Relaxed surfaces of CaLaMgTaO6 (Pc)

Miller indices refer to the conventional cell with roughly a = 5.6 Å, b = 5.7 Å, c = 9.7 Å, beta = 125.2°. A slab's termination, or an adsorbate's site, needn't be the most stable one. Unless it was free, the lattice is the bulk crystal's, which may come from another functional.

A (010) slab with O added as an adsorbate (4 Ca, 4 La, 4 Mg, 25 O and 4 Ta atoms), relaxed in RPBE with the first 28 atoms held:
41
Lattice="5.6206 0 0 -0.0111 8.0341 0 0 0 26.724" pbc="T T F"
O 4.393 5.904 6.791
O 4.685 2.116 6.855
O 2.307 4.076 7.491
Ca 5.39 0.051 7.584
La 5.553 3.898 7.724
Mg 2.934 2.044 7.888
Ta 2.883 5.915 7.966
O 3.09 7.946 8.029
O 1.058 6.327 8.699
O 1.081 1.679 9.008
O 3.793 5.568 9.56
O 3.927 2.382 9.654
La 2.741 0.071 10.482
O 0.503 3.971 10.54
Ta 0 2.086 10.646
Mg 0.02 5.994 10.589
O 5.141 0.06 10.755
Ca 2.826 3.952 11.105
O 1.596 1.68 11.831
O 1.7 6.399 11.859
O 4.515 2.382 12.365
O 4.401 5.697 12.393
Ca 0.01 7.969 13.119
O 2.326 4.077 13.469
Mg 2.835 1.977 13.635
Ta 2.805 6.103 13.578
La 5.546 4.088 13.742
O 3.308 7.988 13.684
O 0.996 1.596 14.632
O 1.125 6.389 14.609
O 3.899 5.665 15.174
O 3.888 2.263 15.601
O 0.319 3.926 16.21
Ta 0.135 1.906 16.254
Mg 0.011 6.032 16.314
La 2.834 7.945 16.558
O 5.222 0.042 16.675
Ca 2.651 4.053 16.747
O 1.643 1.86 17.436
O 1.73 6.099 17.545
O 3.171 6.026 17.955

A (010) slab with O added as an adsorbate (4 Ca, 4 La, 4 Mg, 25 O and 4 Ta atoms), relaxed in RPBE with the first 28 atoms held:
41
Lattice="5.6206 0 0 -0.0111 8.0341 0 0 0 26.724" pbc="T T F"
O 4.393 5.904 6.791
O 4.685 2.116 6.855
O 2.307 4.076 7.491
Ca 5.39 0.051 7.584
La 5.553 3.898 7.724
Mg 2.934 2.044 7.888
Ta 2.883 5.915 7.966
O 3.09 7.946 8.029
O 1.058 6.327 8.699
O 1.081 1.679 9.008
O 3.793 5.568 9.56
O 3.927 2.382 9.654
La 2.741 0.071 10.482
O 0.503 3.971 10.54
Ta 0 2.086 10.646
Mg 0.02 5.994 10.589
O 5.141 0.06 10.755
Ca 2.826 3.952 11.105
O 1.596 1.68 11.831
O 1.7 6.399 11.859
O 4.515 2.382 12.365
O 4.401 5.697 12.393
Ca 0.01 7.969 13.119
O 2.326 4.077 13.469
Mg 2.835 1.977 13.635
Ta 2.805 6.103 13.578
La 5.546 4.088 13.742
O 3.308 7.988 13.684
O 1.124 6.415 14.585
O 1.029 1.599 14.733
O 3.932 5.701 15.203
O 4.031 2.374 15.369
O 0.404 4.084 16.267
Ta 0.088 1.888 16.372
Mg 0.174 6.162 16.38
La 2.759 7.955 16.435
O 5.17 0.085 16.79
Ca 2.816 4.085 16.772
O 1.733 1.906 17.371
O 5.176 3.671 17.443
O 1.947 6.202 17.357

A (010) slab with O added as an adsorbate (4 Ca, 4 La, 4 Mg, 25 O and 4 Ta atoms), relaxed in RPBE with the first 28 atoms held:
41
Lattice="5.6206 0 0 -0.0111 8.0341 0 0 0 26.724" pbc="T T F"
O 4.393 5.904 6.791
O 4.685 2.116 6.855
O 2.307 4.076 7.491
Ca 5.39 0.051 7.584
La 5.553 3.898 7.724
Mg 2.934 2.044 7.888
Ta 2.883 5.915 7.966
O 3.09 7.946 8.029
O 1.058 6.327 8.699
O 1.081 1.679 9.008
O 3.793 5.568 9.56
O 3.927 2.382 9.654
La 2.741 0.071 10.482
O 0.503 3.971 10.54
Ta 0 2.086 10.646
Mg 0.02 5.994 10.589
O 5.141 0.06 10.755
Ca 2.826 3.952 11.105
O 1.596 1.68 11.831
O 1.7 6.399 11.859
O 4.515 2.382 12.365
O 4.401 5.697 12.393
Ca 0.01 7.969 13.119
O 2.326 4.077 13.469
Mg 2.835 1.977 13.635
Ta 2.805 6.103 13.578
La 5.546 4.088 13.742
O 3.308 7.988 13.684
O 1.113 6.39 14.576
O 1.001 1.57 14.73
O 3.921 5.667 15.195
O 3.96 2.373 15.437
Ta 0.104 2.036 16.346
O 0.329 3.973 16.266
Mg 0.199 5.974 16.345
La 2.725 7.971 16.502
Ca 2.674 4.083 16.639
O 5.258 7.966 16.58
O 1.692 1.949 17.409
O 1.935 6.14 17.359
O 4.755 0.753 17.733

A (010) slab with O added as an adsorbate (4 Ca, 4 La, 4 Mg, 25 O and 4 Ta atoms), relaxed in RPBE with the first 28 atoms held:
41
Lattice="5.6206 0 0 -0.0111 8.0341 0 0 0 26.724" pbc="T T F"
O 4.393 5.904 6.791
O 4.685 2.116 6.855
O 2.307 4.076 7.491
Ca 5.39 0.051 7.584
La 5.553 3.898 7.724
Mg 2.934 2.044 7.888
Ta 2.883 5.915 7.966
O 3.09 7.946 8.029
O 1.058 6.327 8.699
O 1.081 1.679 9.008
O 3.793 5.568 9.56
O 3.927 2.382 9.654
La 2.741 0.071 10.482
O 0.503 3.971 10.54
Ta 0 2.086 10.646
Mg 0.02 5.994 10.589
O 5.141 0.06 10.755
Ca 2.826 3.952 11.105
O 1.596 1.68 11.831
O 1.7 6.399 11.859
O 4.515 2.382 12.365
O 4.401 5.697 12.393
Ca 0.01 7.969 13.119
O 2.326 4.077 13.469
Mg 2.835 1.977 13.635
Ta 2.805 6.103 13.578
La 5.546 4.088 13.742
O 3.308 7.988 13.684
O 1.103 6.392 14.543
O 1.218 1.536 14.877
O 4.102 2.387 15.164
O 3.866 5.716 15.253
O 0.404 3.97 16.2
Mg 0.126 6.143 16.308
Ta 0.226 1.946 16.459
La 2.8 7.99 16.491
O 3.829 2.413 16.636
O 5.175 0.069 16.659
Ca 2.549 4.325 16.814
O 1.835 6.294 17.43
O 1.518 1.865 17.752

A (010) slab (4 Ca, 4 La, 4 Mg, 24 O and 4 Ta atoms), relaxed in RPBE with the first 28 atoms held:
40
Lattice="5.6206 0 0 -0.0111 8.0341 0 0 0 26.724" pbc="T T F"
O 4.393 5.904 6.791
O 4.685 2.116 6.855
O 2.307 4.076 7.491
Ca 5.39 0.051 7.584
La 5.553 3.898 7.724
Mg 2.934 2.044 7.888
Ta 2.883 5.915 7.966
O 3.09 7.946 8.029
O 1.058 6.327 8.699
O 1.081 1.679 9.008
O 3.793 5.568 9.56
O 3.927 2.382 9.654
La 2.741 0.071 10.482
O 0.503 3.971 10.54
Ta 0 2.086 10.646
Mg 0.02 5.994 10.589
O 5.141 0.06 10.755
Ca 2.826 3.952 11.105
O 1.596 1.68 11.831
O 1.7 6.399 11.859
O 4.515 2.382 12.365
O 4.401 5.697 12.393
Ca 0.01 7.969 13.119
O 2.326 4.077 13.469
Mg 2.835 1.977 13.635
Ta 2.805 6.103 13.578
La 5.546 4.088 13.742
O 3.308 7.988 13.684
O 1.111 6.399 14.57
O 0.983 1.551 14.662
O 3.886 5.695 15.216
O 3.868 2.305 15.531
O 0.284 3.926 16.19
Ta 0.074 1.896 16.256
Mg 0.11 6.063 16.334
La 2.732 7.912 16.502
Ca 2.569 4.062 16.642
O 5.12 0.055 16.731
O 1.581 1.884 17.434
O 1.865 6.129 17.367

A (010) slab with CO added as an adsorbate (1 C, 4 Ca, 4 La, 4 Mg, 25 O and 4 Ta atoms), relaxed in RPBE with the first 28 atoms held:
42
Lattice="5.6206 0 0 -0.0111 8.0341 0 0 0 26.724" pbc="T T F"
O 4.393 5.904 6.791
O 4.685 2.116 6.855
O 2.307 4.076 7.491
Ca 5.39 0.051 7.584
La 5.553 3.898 7.724
Mg 2.934 2.044 7.888
Ta 2.883 5.915 7.966
O 3.09 7.946 8.029
O 1.058 6.327 8.699
O 1.081 1.679 9.008
O 3.793 5.568 9.56
O 3.927 2.382 9.654
La 2.741 0.071 10.482
O 0.503 3.971 10.54
Ta 0 2.086 10.646
Mg 0.02 5.994 10.589
O 5.141 0.06 10.755
Ca 2.826 3.952 11.105
O 1.596 1.68 11.831
O 1.7 6.399 11.859
O 4.515 2.382 12.365
O 4.401 5.697 12.393
Ca 0.01 7.969 13.119
O 2.326 4.077 13.469
Mg 2.835 1.977 13.635
Ta 2.805 6.103 13.578
La 5.546 4.088 13.742
O 3.308 7.988 13.684
O 1.118 6.404 14.576
O 0.985 1.56 14.699
O 3.893 5.698 15.212
O 3.896 2.321 15.481
O 0.301 3.949 16.195
Ta 0.062 1.921 16.3
Mg 0.125 6.067 16.339
La 2.731 7.924 16.464
Ca 2.597 4.079 16.592
O 5.129 0.058 16.734
O 1.635 1.895 17.433
O 1.886 6.145 17.364
C 4.947 2.373 18.775
O 5.043 2.434 19.909

A (010) slab with CO added as an adsorbate (1 C, 4 Ca, 4 La, 4 Mg, 25 O and 4 Ta atoms), relaxed in RPBE with the first 28 atoms held:
42
Lattice="5.6206 0 0 -0.0111 8.0341 0 0 0 26.724" pbc="T T F"
O 4.393 5.904 6.791
O 4.685 2.116 6.855
O 2.307 4.076 7.491
Ca 5.39 0.051 7.584
La 5.553 3.898 7.724
Mg 2.934 2.044 7.888
Ta 2.883 5.915 7.966
O 3.09 7.946 8.029
O 1.058 6.327 8.699
O 1.081 1.679 9.008
O 3.793 5.568 9.56
O 3.927 2.382 9.654
La 2.741 0.071 10.482
O 0.503 3.971 10.54
Ta 0 2.086 10.646
Mg 0.02 5.994 10.589
O 5.141 0.06 10.755
Ca 2.826 3.952 11.105
O 1.596 1.68 11.831
O 1.7 6.399 11.859
O 4.515 2.382 12.365
O 4.401 5.697 12.393
Ca 0.01 7.969 13.119
O 2.326 4.077 13.469
Mg 2.835 1.977 13.635
Ta 2.805 6.103 13.578
La 5.546 4.088 13.742
O 3.308 7.988 13.684
O 1.112 6.403 14.572
O 0.984 1.543 14.668
O 3.883 5.696 15.218
O 3.861 2.307 15.533
O 0.29 3.923 16.187
Ta 0.068 1.898 16.257
Mg 0.106 6.063 16.329
La 2.724 7.923 16.483
O 5.102 0.057 16.729
Ca 2.582 4.066 16.677
O 1.562 1.87 17.449
O 1.846 6.148 17.381
C 3.484 4.301 19.417
O 3.537 4.564 20.522

A (010) slab with CO added as an adsorbate (1 C, 4 Ca, 4 La, 4 Mg, 25 O and 4 Ta atoms), relaxed in RPBE with the first 28 atoms held:
42
Lattice="5.6206 0 0 -0.0111 8.0341 0 0 0 26.724" pbc="T T F"
O 4.393 5.904 6.791
O 4.685 2.116 6.855
O 2.307 4.076 7.491
Ca 5.39 0.051 7.584
La 5.553 3.898 7.724
Mg 2.934 2.044 7.888
Ta 2.883 5.915 7.966
O 3.09 7.946 8.029
O 1.058 6.327 8.699
O 1.081 1.679 9.008
O 3.793 5.568 9.56
O 3.927 2.382 9.654
La 2.741 0.071 10.482
O 0.503 3.971 10.54
Ta 0 2.086 10.646
Mg 0.02 5.994 10.589
O 5.141 0.06 10.755
Ca 2.826 3.952 11.105
O 1.596 1.68 11.831
O 1.7 6.399 11.859
O 4.515 2.382 12.365
O 4.401 5.697 12.393
Ca 0.01 7.969 13.119
O 2.326 4.077 13.469
Mg 2.835 1.977 13.635
Ta 2.805 6.103 13.578
La 5.546 4.088 13.742
O 3.308 7.988 13.684
O 1.014 1.631 14.604
O 1.175 6.386 14.665
O 3.89 5.668 15.188
O 3.906 2.205 15.44
Ta 0.134 1.894 16.231
O 0.252 3.904 16.259
Ca 2.632 3.819 16.441
La 2.856 7.982 16.382
O 5.215 0.077 16.588
Mg 5.505 5.983 16.676
O 1.702 1.802 17.32
O 1.67 6.269 17.74
C 2.802 5.596 18.02
O 3.845 6.377 18.087

A (010) slab with CO added as an adsorbate (1 C, 4 Ca, 4 La, 4 Mg, 25 O and 4 Ta atoms), relaxed in RPBE with the first 28 atoms held:
42
Lattice="5.6206 0 0 -0.0111 8.0341 0 0 0 26.724" pbc="T T F"
O 4.393 5.904 6.791
O 4.685 2.116 6.855
O 2.307 4.076 7.491
Ca 5.39 0.051 7.584
La 5.553 3.898 7.724
Mg 2.934 2.044 7.888
Ta 2.883 5.915 7.966
O 3.09 7.946 8.029
O 1.058 6.327 8.699
O 1.081 1.679 9.008
O 3.793 5.568 9.56
O 3.927 2.382 9.654
La 2.741 0.071 10.482
O 0.503 3.971 10.54
Ta 0 2.086 10.646
Mg 0.02 5.994 10.589
O 5.141 0.06 10.755
Ca 2.826 3.952 11.105
O 1.596 1.68 11.831
O 1.7 6.399 11.859
O 4.515 2.382 12.365
O 4.401 5.697 12.393
Ca 0.01 7.969 13.119
O 2.326 4.077 13.469
Mg 2.835 1.977 13.635
Ta 2.805 6.103 13.578
La 5.546 4.088 13.742
O 3.308 7.988 13.684
O 1.136 6.426 14.601
O 1.031 1.568 14.718
O 3.933 5.678 15.19
O 4.047 2.409 15.417
O 0.49 4.096 16.25
Ta 0.08 1.78 16.368
La 2.736 7.9 16.443
Mg 0.117 6.151 16.463
O 5.131 0.026 16.818
Ca 2.754 4.127 16.768
C 5.344 3.733 17.335
O 1.704 1.881 17.377
O 1.921 6.195 17.372
O 4.824 4.673 17.98

A (010) slab with H added as an adsorbate (4 Ca, 1 H, 4 La, 4 Mg, 24 O and 4 Ta atoms, net moment 1 μB), relaxed in RPBE with the first 28 atoms held:
41
Lattice="5.6206 0 0 -0.0111 8.0341 0 0 0 26.724" pbc="T T F"
O 4.393 5.904 6.791
O 4.685 2.116 6.855
O 2.307 4.076 7.491
Ca 5.39 0.051 7.584
La 5.553 3.898 7.724
Mg 2.934 2.044 7.888
Ta 2.883 5.915 7.966
O 3.09 7.946 8.029
O 1.058 6.327 8.699
O 1.081 1.679 9.008
O 3.793 5.568 9.56
O 3.927 2.382 9.654
La 2.741 0.071 10.482
O 0.503 3.971 10.54
Ta 0 2.086 10.646
Mg 0.02 5.994 10.589
O 5.141 0.06 10.755
Ca 2.826 3.952 11.105
O 1.596 1.68 11.831
O 1.7 6.399 11.859
O 4.515 2.382 12.365
O 4.401 5.697 12.393
Ca 0.01 7.969 13.119
O 2.326 4.077 13.469
Mg 2.835 1.977 13.635
Ta 2.805 6.103 13.578
La 5.546 4.088 13.742
O 3.308 7.988 13.684
O 1.145 6.43 14.61
O 0.972 1.577 14.718
O 3.882 5.708 15.237
O 3.884 2.279 15.384
O 0.374 3.972 16.183
La 2.856 0.146 16.307
Mg 0.092 6.094 16.298
Ta 0.082 1.987 16.412
Ca 2.732 3.928 16.637
O 5.144 0.066 16.718
O 1.661 1.859 17.464
O 1.827 6.145 17.51
H 1.654 6.256 18.457
